Relaxed structures from a DFT study of Sn on Ge's site at the 30° Shockley partial in Ge (Fd-3m)

They can include metastable forms and reference structures, such as a clean host or a free molecule. Learned potentials proposed many of the starting structures, and made any amorphous part.

The defect in the dipole's cell (Ge575Sn, charge -2), relaxed in r2SCAN:
576
Lattice="21.4749 -19.7064 0.976 20.3655 19.7064 -0.8394 0 0 16.0607" pbc="T T T"
Ge 12.507 6.93 -0.277
Ge 12.52 9.409 -0.328
Ge 28.771 10.255 -0.281
Ge 17.225 6.145 -0.156
Ge 26.492 6.968 -0.194
Ge 26.472 9.417 -0.199
Ge 14.856 10.236 -0.205
Ge 14.886 12.707 -0.182
Ge 21.942 2.862 -0.053
Ge 17.28 3.686 -0.086
Ge 24.243 3.69 -0.084
Ge 24.187 6.143 -0.137
Ge 19.546 6.961 -0.129
Ge 19.528 9.419 -0.142
Ge 21.847 10.237 -0.14
Ge 21.857 12.695 -0.109
Ge 17.226 13.519 -0.114
Ge 24.171 13.517 -0.14
Ge 24.211 15.973 -0.07
Ge 17.304 15.98 -0.023
Ge 19.637 16.811 -0.007
Ge 19.744 -0.416 0.086
Ge 15.2 0.404 0.08
Ge 22.041 0.407 0.059
Ge 12.935 -0.431 0.166
Ge 12.971 -2.9 0.293
Ge 26.863 -2.86 0.263
Ge 29.329 -6.947 0.418
Ge 10.748 -6.3 0.461
Ge 31.664 -6.086 0.528
Ge 10.742 -3.894 0.462
Ge 31.668 -3.586 0.482
Ge 8.412 -7.021 0.585
Ge 6.146 -2.894 0.705
Ge 34.046 -2.831 0.897
Ge 6.202 -0.41 0.877
Ge 3.946 0.429 0.975
Ge 41.299 -0.423 1.113
Ge 39.016 0.42 1.176
Ge 4.229 2.887 1.189
Ge 34.271 -0.38 1.349
Ge 6.596 3.687 1.269
Ge 6.646 6.153 1.361
Ge 34.56 3.775 1.494
Ge 34.582 6.212 1.538
Ge 8.995 6.94 1.578
Ge 11.348 10.269 1.645
Ge 32.256 3.002 1.711
Ge 29.956 7.014 1.668
Ge 29.944 9.452 1.694
Ge 9.6 -0.651 1.798
Ge 11.437 2.808 1.758
Ge 13.756 3.665 1.845
Ge 13.713 6.13 1.756
Ge 27.662 6.167 1.803
Ge 16.04 6.959 1.836
Ge 16.032 9.424 1.816
Ge 25.314 10.232 1.819
Ge 25.317 12.68 1.846
Ge 18.459 2.863 1.944
Ge 25.415 2.871 1.922
Ge 20.77 3.683 1.945
Ge 27.704 3.717 1.857
Ge 20.713 6.139 1.886
Ge 23.025 6.958 1.873
Ge 23.004 9.412 1.862
Ge 18.361 10.239 1.864
Ge 18.38 12.7 1.896
Ge 20.706 13.52 1.91
Ge 30.089 -0.388 1.999
Ge 25.546 0.415 2.009
Ge 20.764 15.979 1.991
Ge 23.084 16.809 1.964
Ge 16.286 -0.421 2.139
Ge 23.247 -0.415 2.055
Ge 11.75 0.384 2.148
Ge 18.585 0.409 2.093
Ge 18.765 -16.814 2.188
Ge 21.085 -15.985 2.164
Ge 21.137 -13.526 2.24
Ge 21.059 -3.689 2.204
Ge 16.419 -2.876 2.225
Ge 23.366 -2.869 2.208
Ge 16.524 -12.685 2.303
Ge 23.463 -12.708 2.255
Ge 16.525 -10.236 2.329
Ge 23.48 -10.246 2.285
Ge 18.835 -9.418 2.287
Ge 25.809 -9.431 2.335
Ge 18.812 -6.964 2.276
Ge 25.799 -6.967 2.313
Ge 14.173 -6.165 2.349
Ge 21.124 -6.145 2.262
Ge 14.128 -3.712 2.297
Ge 28.081 -3.676 2.303
Ge 32.241 0.645 2.349
Ge 28.127 -6.142 2.397
Ge 9.585 -3.007 2.437
Ge 30.399 -2.813 2.405
Ge 30.494 -10.28 2.505
Ge 11.896 -9.458 2.455
Ge 11.882 -7.02 2.481
Ge 32.845 -6.95 2.571
Ge 7.258 -6.216 2.613
Ge 7.282 -3.778 2.657
Ge 35.194 -6.16 2.79
Ge 7.574 0.378 2.8
Ge 35.247 -3.693 2.885
Ge 37.616 -2.893 2.962
Ge 2.833 -0.425 2.978
Ge 0.549 0.418 3.04
Ge 37.898 -0.434 3.175
Ge 35.64 0.404 3.274
Ge 7.798 2.828 3.256
Ge 35.697 2.888 3.445
Ge 10.175 6.077 3.621
Ge 33.427 7.016 3.565
Ge 10.168 3.582 3.693
Ge 31.097 3.888 3.686
Ge 31.091 6.294 3.688
Ge 12.51 6.937 3.733
Ge 12.517 9.422 3.681
Ge 28.789 10.239 3.734
Ge 26.501 6.979 3.819
Ge 26.477 9.427 3.816
Ge 14.853 10.243 3.811
Ge 14.877 12.716 3.838
Ge 14.952 2.85 3.895
Ge 28.866 2.897 3.854
Ge 17.272 3.679 3.932
Ge 24.25 3.688 3.929
Ge 17.218 6.139 3.861
Ge 24.198 6.143 3.876
Ge 19.54 6.957 3.887
Ge 19.528 9.417 3.872
Ge 21.847 10.237 3.874
Ge 21.865 12.696 3.903
Ge 17.217 13.522 3.908
Ge 24.182 13.517 3.873
Ge 24.236 15.976 3.938
Ge 28.902 0.427 3.978
Ge 21.948 2.865 3.961
Ge 17.275 15.984 3.995
Ge 19.612 16.811 4.012
Ge 19.791 -0.413 4.088
Ge 26.637 -0.412 4.066
Ge 15.074 0.399 4.129
Ge 22.088 0.411 4.061
Ge 22.217 -16.817 4.162
Ge 17.633 -15.978 4.22
Ge 24.555 -15.988 4.183
Ge 17.588 -3.696 4.232
Ge 24.553 -3.694 4.233
Ge 19.887 -2.869 4.2
Ge 12.766 -0.458 4.244
Ge 17.67 -13.522 4.29
Ge 24.618 -13.527 4.265
Ge 19.984 -12.701 4.259
Ge 26.957 -12.716 4.334
Ge 19.993 -10.243 4.289
Ge 15.366 -9.421 4.348
Ge 22.312 -9.426 4.291
Ge 15.345 -6.972 4.343
Ge 22.292 -6.967 4.277
Ge 24.613 -6.152 4.304
Ge 17.65 -6.149 4.285
Ge 12.972 -2.904 4.316
Ge 26.867 -2.861 4.27
Ge 13.067 -10.261 4.43
Ge 26.986 -10.246 4.355
Ge 29.337 -6.947 4.429
Ge 29.325 -9.431 4.484
Ge 10.7 -6.171 4.486
Ge 31.675 -6.09 4.539
Ge 10.684 -3.709 4.495
Ge 31.692 -3.597 4.456
Ge 8.409 -7.021 4.602
Ge 6.192 -2.924 4.71
Ge 6.401 -0.459 4.822
Ge 34.08 -2.855 4.895
Ge 4.1 0.409 4.939
Ge 32.311 0.638 4.916
Ge 41.23 -0.424 5.173
Ge 38.943 0.416 5.247
Ge 4.252 2.878 5.192
Ge 34.451 -0.42 5.255
Ge 6.611 3.678 5.264
Ge 6.656 6.148 5.364
Ge 34.584 3.779 5.474
Ge 34.59 6.216 5.546
Ge 32.29 2.99 5.592
Ge 9.002 6.938 5.588
Ge 29.952 7.019 5.736
Ge 29.943 9.455 5.738
Ge 11.347 10.27 5.66
Ge 11.405 2.79 5.788
Ge 13.703 6.116 5.769
Ge 27.657 6.167 5.82
Ge 16.031 9.418 5.827
Ge 25.312 10.229 5.837
Ge 30.258 -0.365 5.901
Ge 25.41 2.872 5.944
Ge 13.737 3.647 5.864
Ge 27.698 3.717 5.855
Ge 20.715 6.14 5.899
Ge 16.033 6.951 5.852
Ge 23.027 6.958 5.884
Ge 23.002 9.411 5.876
Ge 18.361 10.234 5.877
Ge 18.385 12.695 5.905
Ge 25.31 12.677 5.869
Ge 20.711 13.519 5.92
Ge 18.464 2.864 5.956
Ge 20.773 3.684 5.958
Ge 20.776 15.978 5.99
Ge 23.097 16.811 5.966
Ge 16.324 -0.422 6.105
Ge 23.22 -0.416 6.101
Ge 18.613 0.41 6.075
Ge 25.509 0.416 6.07
Ge 18.751 -16.816 6.211
Ge 21.075 -15.984 6.186
Ge 21.056 -3.69 6.218
Ge 16.424 -2.877 6.234
Ge 23.362 -2.871 6.217
Ge 21.131 -13.525 6.259
Ge 16.53 -12.681 6.312
Ge 23.457 -12.703 6.274
Ge 16.526 -10.233 6.344
Ge 23.481 -10.241 6.301
Ge 18.837 -9.418 6.303
Ge 18.81 -6.964 6.295
Ge 25.806 -6.96 6.326
Ge 21.122 -6.146 6.28
Ge 14.134 -3.715 6.319
Ge 28.101 -3.66 6.307
Ge 11.578 0.359 6.272
Ge 11.896 -9.46 6.442
Ge 25.811 -9.426 6.351
Ge 11.887 -7.025 6.444
Ge 14.179 -6.167 6.357
Ge 28.138 -6.131 6.405
Ge 30.434 -2.799 6.371
Ge 30.495 -10.282 6.518
Ge 32.84 -6.949 6.592
Ge 7.25 -6.222 6.634
Ge 9.551 -2.997 6.587
Ge 7.258 -3.786 6.706
Ge 35.185 -6.156 6.817
Ge 35.232 -3.685 6.922
Ge 2.902 -0.422 6.932
Ge 7.389 0.413 6.925
Ge 37.593 -2.884 6.99
Ge 0.616 0.419 7.006
Ge 37.745 -0.414 7.241
Ge 9.529 -0.645 7.262
Ge 7.762 2.847 7.289
Ge 35.441 0.452 7.358
Ge 35.654 2.918 7.47
Ge 10.166 6.078 7.639
Ge 33.43 7.017 7.577
Ge 10.149 3.587 7.716
Ge 31.155 3.701 7.685
Ge 31.139 6.164 7.694
Ge 12.507 6.927 7.745
Ge 12.524 9.405 7.685
Ge 26.492 6.967 7.837
Ge 26.472 9.415 7.832
Ge 14.857 10.236 7.823
Ge 28.771 10.255 7.75
Ge 14.886 12.708 7.847
Ge 29.058 0.471 7.916
Ge 14.967 2.852 7.906
Ge 28.86 2.911 7.854
Ge 17.28 3.687 7.945
Ge 24.244 3.689 7.946
Ge 17.225 6.145 7.874
Ge 24.187 6.142 7.893
Ge 19.546 6.961 7.902
Ge 19.528 9.42 7.889
Ge 21.847 10.237 7.89
Ge 21.857 12.695 7.921
Ge 17.227 13.52 7.914
Ge 24.171 13.517 7.891
Ge 26.758 -0.407 8.044
Ge 21.942 2.862 7.978
Ge 17.308 15.981 7.988
Ge 24.211 15.973 7.96
Ge 19.64 16.812 8.013
Ge 19.744 -0.416 8.117
Ge 15.2 0.404 8.111
Ge 22.042 0.407 8.089
Ge 22.233 -16.816 8.168
Ge 17.612 -15.981 8.241
Ge 24.569 -15.99 8.186
Ge 24.55 -3.687 8.237
Ge 19.885 -2.87 8.218
Ge 12.935 -0.431 8.197
Ge 17.659 -13.523 8.307
Ge 24.624 -13.529 8.273
Ge 19.978 -12.703 8.276
Ge 26.964 -12.724 8.343
Ge 19.993 -10.244 8.305
Ge 22.312 -9.425 8.307
Ge 22.297 -6.966 8.292
Ge 17.639 -6.148 8.303
Ge 24.619 -6.148 8.317
Ge 17.584 -3.693 8.25
Ge 12.97 -2.9 8.325
Ge 26.865 -2.863 8.266
Ge 26.988 -10.252 8.368
Ge 13.05 -10.244 8.445
Ge 15.361 -9.427 8.364
Ge 15.334 -6.978 8.361
Ge 29.331 -6.949 8.444
Ge 29.325 -9.434 8.498
Ge 10.748 -6.3 8.492
Ge 10.742 -3.894 8.493
Ge 31.671 -3.589 8.451
Ge 8.412 -7.022 8.616
Ge 31.665 -6.088 8.56
Ge 6.146 -2.894 8.735
Ge 34.043 -2.834 8.932
Ge 6.202 -0.411 8.907
Ge 3.946 0.428 9.005
Ge 41.299 -0.423 9.14
Ge 39.015 0.421 9.202
Ge 4.229 2.885 9.219
Ge 6.595 3.684 9.298
Ge 34.269 -0.383 9.382
Ge 6.646 6.15 9.39
Ge 34.559 3.775 9.519
Ge 34.582 6.213 9.566
Ge 8.995 6.936 9.607
Ge 32.257 2.998 9.745
Ge 29.957 7.012 9.7
Ge 29.944 9.45 9.725
Ge 11.357 10.245 9.661
Ge 9.6 -0.651 9.829
Ge 11.437 2.807 9.787
Ge 13.713 6.131 9.782
Ge 27.665 6.159 9.831
Ge 16.032 9.423 9.844
Ge 13.755 3.667 9.875
Ge 27.709 3.706 9.882
Ge 20.713 6.139 9.917
Ge 16.04 6.959 9.866
Ge 23.025 6.958 9.903
Ge 23.003 9.413 9.893
Ge 18.36 10.24 9.894
Ge 25.314 10.231 9.851
Ge 18.38 12.702 9.925
Ge 25.316 12.68 9.877
Ge 20.706 13.521 9.94
Ge 30.071 -0.351 10.006
Ge 25.549 0.414 10.036
Ge 18.46 2.864 9.975
Ge 25.417 2.87 9.951
Ge 20.77 3.683 9.976
Ge 20.762 15.98 10.017
Ge 23.082 16.81 9.993
Ge 23.25 -0.416 10.084
Ge 18.585 0.409 10.124
Ge 18.765 -16.813 10.216
Ge 21.086 -15.985 10.192
Ge 21.065 -3.689 10.233
Ge 23.376 -2.87 10.233
Ge 16.287 -0.42 10.17
Ge 11.75 0.384 10.179
Ge 21.137 -13.526 10.27
Ge 16.524 -12.685 10.333
Ge 23.462 -12.709 10.285
Ge 23.48 -10.247 10.315
Ge 18.836 -9.418 10.317
Ge 18.813 -6.964 10.306
Ge 25.799 -6.968 10.343
Ge 21.126 -6.145 10.292
Ge 14.128 -3.712 10.328
Ge 28.05 -3.678 10.31
Ge 16.419 -2.876 10.257
Ge 30.334 -2.771 10.308
Ge 16.525 -10.236 10.359
Ge 25.808 -9.434 10.364
Ge 14.173 -6.165 10.38
Ge 28.129 -6.146 10.423
Ge 32.24 0.639 10.383
Ge 30.495 -10.286 10.533
Ge 11.895 -9.458 10.485
Ge 11.882 -7.02 10.511
Ge 9.584 -3.007 10.468
Ge 32.858 -6.985 10.587
Ge 7.257 -6.216 10.643
Ge 7.28 -3.778 10.688
Ge 35.198 -6.162 10.823
Ge 7.574 0.377 10.83
Ge 35.284 -3.691 10.905
Ge 37.642 -2.893 10.978
Ge 2.832 -0.425 11.007
Ge 0.547 0.417 11.068
Ge 37.901 -0.433 11.203
Ge 35.648 0.421 11.295
Ge 7.798 2.827 11.286
Ge 35.702 2.9 11.47
Ge 33.428 7.014 11.596
Ge 10.169 3.581 11.723
Ge 31.098 3.885 11.719
Ge 10.175 6.075 11.651
Ge 31.092 6.292 11.72
Ge 12.519 9.416 11.712
Ge 12.511 6.933 11.763
Ge 26.503 6.973 11.848
Ge 26.478 9.423 11.846
Ge 14.854 10.24 11.841
Ge 28.789 10.238 11.764
Ge 14.952 2.853 11.925
Ge 28.867 2.896 11.888
Ge 17.218 6.139 11.891
Ge 24.199 6.142 11.906
Ge 19.54 6.958 11.917
Ge 19.527 9.418 11.903
Ge 21.846 10.238 11.905
Ge 14.881 12.712 11.868
Ge 21.864 12.697 11.934
Ge 17.219 13.523 11.938
Ge 24.181 13.518 11.903
Ge 28.901 0.426 12.014
Ge 21.95 2.864 11.991
Ge 17.272 3.679 11.963
Ge 24.252 3.687 11.959
Ge 17.28 15.984 12.025
Ge 24.232 15.976 11.969
Ge 19.616 16.81 12.042
Ge 19.794 -0.413 12.118
Ge 26.635 -0.409 12.097
Ge 22.091 0.409 12.092
Ge 22.215 -16.819 12.192
Ge 17.638 -15.974 12.249
Ge 24.553 -15.992 12.213
Ge 19.893 -2.869 12.23
Ge 15.073 0.401 12.159
Ge 17.672 -13.518 12.32
Ge 24.614 -13.532 12.295
Ge 19.986 -12.699 12.289
Ge 19.994 -10.242 12.32
Ge 22.313 -9.425 12.321
Ge 22.293 -6.967 12.308
Ge 24.615 -6.152 12.335
Ge 17.65 -6.149 12.316
Ge 17.592 -3.695 12.262
Ge 24.557 -3.693 12.265
Ge 12.972 -2.904 12.347
Ge 26.87 -2.857 12.3
Ge 12.767 -0.459 12.274
Ge 26.952 -12.725 12.363
Ge 26.977 -10.259 12.386
Ge 15.367 -9.421 12.378
Ge 15.346 -6.972 12.373
Ge 13.068 -10.262 12.461
Ge 29.312 -9.453 12.513
Ge 29.321 -6.978 12.461
Ge 10.7 -6.171 12.517
Ge 10.684 -3.709 12.525
Sn 31.702 -3.581 12.463
Ge 8.408 -7.022 12.632
Ge 31.676 -6.212 12.57
Ge 6.189 -2.923 12.741
Ge 34.207 -2.814 12.939
Ge 6.4 -0.458 12.853
Ge 4.098 0.409 12.97
Ge 32.313 0.625 12.953
Ge 41.231 -0.424 13.203
Ge 4.251 2.877 13.223
Ge 34.482 -0.384 13.291
Ge 38.945 0.417 13.277
Ge 6.611 3.676 13.295
Ge 6.655 6.146 13.396
Ge 34.585 3.777 13.505
Ge 32.29 2.982 13.623
Ge 34.59 6.214 13.576
Ge 9.001 6.935 13.619
Ge 11.352 10.25 13.701
Ge 11.405 2.79 13.818
Ge 13.702 6.119 13.804
Ge 29.952 7.019 13.766
Ge 29.943 9.455 13.768
Ge 13.737 3.649 13.896
Ge 27.7 3.713 13.892
Ge 20.715 6.14 13.929
Ge 27.658 6.164 13.852
Ge 16.033 6.951 13.883
Ge 23.027 6.957 13.914
Ge 16.03 9.417 13.859
Ge 23.002 9.411 13.906
Ge 18.36 10.235 13.908
Ge 25.312 10.228 13.866
Ge 18.385 12.696 13.937
Ge 25.31 12.676 13.898
Ge 30.246 -0.346 13.96
Ge 18.465 2.864 13.986
Ge 25.411 2.871 13.976
Ge 20.774 3.684 13.988
Ge 20.711 13.519 13.952
Ge 20.771 15.978 14.025
Ge 23.094 16.811 13.999
Ge 16.324 -0.422 14.134
Ge 23.222 -0.416 14.133
Ge 18.613 0.41 14.105
Ge 25.511 0.416 14.105
Ge 18.751 -16.816 14.242
Ge 21.075 -15.984 14.216
Ge 21.061 -3.69 14.25
Ge 21.131 -13.525 14.29
Ge 16.53 -12.682 14.343
Ge 23.457 -12.703 14.304
Ge 23.479 -10.242 14.332
Ge 18.837 -9.417 14.334
Ge 18.811 -6.964 14.326
Ge 21.123 -6.146 14.31
Ge 14.135 -3.716 14.348
Ge 16.425 -2.877 14.263
Ge 23.369 -2.871 14.253
Ge 11.579 0.359 14.302
Ge 16.526 -10.233 14.374
Ge 25.81 -9.427 14.382
Ge 25.807 -6.96 14.357
Ge 14.179 -6.168 14.387
Ge 28.14 -6.131 14.438
Ge 28.074 -3.657 14.359
Ge 11.896 -9.462 14.473
Ge 11.887 -7.026 14.474
Ge 30.374 -2.759 14.516
Ge 30.494 -10.287 14.551
Ge 32.846 -6.979 14.637
Ge 9.55 -2.997 14.617
Ge 7.249 -6.222 14.664
Ge 7.257 -3.786 14.736
Ge 35.187 -6.161 14.846
Ge 35.266 -3.689 14.971
Ge 37.614 -2.886 15.032
Ge 2.901 -0.422 14.964
Ge 0.615 0.418 15.038
Ge 7.389 0.414 14.956
Ge 9.529 -0.645 15.292
Ge 37.752 -0.414 15.275
Ge 7.762 2.847 15.321
Ge 35.456 0.467 15.397
Ge 35.66 2.928 15.504
Ge 33.431 7.015 15.608
Ge 10.15 3.587 15.746
Ge 31.154 3.703 15.714
Ge 10.166 6.079 15.673
Ge 31.139 6.165 15.724
Ge 14.967 2.852 15.936
Ge 28.859 2.915 15.9
Ge 29.059 0.475 15.977
Ge 26.76 -0.406 16.082
Ge 22.232 -16.816 16.2
Ge 24.568 -15.99 16.217
Ge 19.884 -2.87 16.247
Ge 17.617 -15.977 16.272
Ge 17.662 -13.52 16.338
Ge 24.624 -13.529 16.304
Ge 19.979 -12.701 16.307
Ge 19.993 -10.243 16.336
Ge 22.313 -9.424 16.338
Ge 22.298 -6.965 16.322
Ge 17.639 -6.148 16.333
Ge 24.619 -6.146 16.349
Ge 17.584 -3.693 16.279
Ge 24.549 -3.686 16.283
Ge 26.964 -12.723 16.374
Ge 26.987 -10.251 16.399
Ge 15.361 -9.427 16.394
Ge 15.334 -6.978 16.391
Ge 13.051 -10.245 16.476
Ge 29.324 -9.433 16.529
